Relaxed structures: P42/mnm SnO2(100) on R-3c AlF3(01-12)

3 cells of SnO2(100) on 2 of AlF3(01-12), with [010] along [2-1-10]; the film is strained by +4.0% and +0.9% in the plane and −2.8% along its normal. The learned potential PET-MAD placed the film on the substrate, for up to three pairs of terminations. DFT then relaxed up to 6 Å on each side of the interface, with the rest of the substrate held and the rest of the film rigid, and the same atoms of each slab alone.

The strained slab of P42/mnm SnO2(100) alone (48 O and 24 Sn atoms), relaxed in r2SCAN+rVV10:
72
Lattice="4.7951 0 0 0 9.9938 0 0 0 32" pbc="T T F"
O 4.673 2.792 6.892
O 4.674 6.124 6.892
O 4.673 9.454 6.891
Sn 4.089 1.126 7.895
Sn 4.089 4.458 7.895
Sn 4.089 7.789 7.896
O 2.993 2.791 8.761
O 2.993 6.122 8.762
O 2.992 9.454 8.761
O 0.682 1.126 9.351
O 0.682 4.458 9.351
O 0.682 7.788 9.352
Sn 1.617 2.791 10.242
Sn 1.618 6.123 10.243
Sn 1.617 9.454 10.242
O 2.532 1.126 11.141
O 2.532 4.457 11.141
O 2.531 7.789 11.142
O 0.126 2.792 11.633
O 0.127 6.123 11.634
O 0.126 9.454 11.633
Sn 4.016 1.125 12.539
Sn 4.016 4.456 12.539
Sn 4.016 7.788 12.539
O 3.118 2.797 13.457
O 3.118 6.128 13.457
O 3.118 9.459 13.457
O 0.72 1.131 13.93
O 0.72 4.462 13.93
O 0.72 7.794 13.93
Sn 1.619 2.791 14.848
Sn 1.619 6.122 14.848
Sn 1.619 9.453 14.848
O 2.52 1.12 15.765
O 2.52 4.451 15.765
O 2.52 7.783 15.765
O 0.121 2.786 16.24
O 0.121 6.117 16.24
O 0.121 9.448 16.24
Sn 4.016 1.125 17.157
Sn 4.016 4.456 17.157
Sn 4.016 7.788 17.157
O 3.118 2.797 18.075
O 3.118 6.128 18.075
O 3.118 9.459 18.075
O 0.72 1.131 18.548
O 0.72 4.462 18.548
O 0.72 7.794 18.548
Sn 1.619 2.791 19.465
Sn 1.619 6.122 19.465
Sn 1.619 9.453 19.465
O 2.524 1.126 20.371
O 2.524 4.457 20.371
O 2.524 7.788 20.371
O 0.132 2.793 20.867
O 0.132 6.124 20.867
O 0.132 9.456 20.867
Sn 4.013 1.127 21.768
Sn 4.013 4.458 21.768
Sn 4.013 7.789 21.768
O 3.08 2.793 22.658
O 3.08 6.124 22.658
O 3.08 9.456 22.658
O 0.596 1.128 23.248
O 0.596 4.459 23.248
O 0.596 7.791 23.248
Sn 1.687 2.793 24.118
Sn 1.687 6.124 24.118
Sn 1.687 9.455 24.118
O 2.263 1.127 25.124
O 2.263 4.458 25.124
O 2.263 7.789 25.124
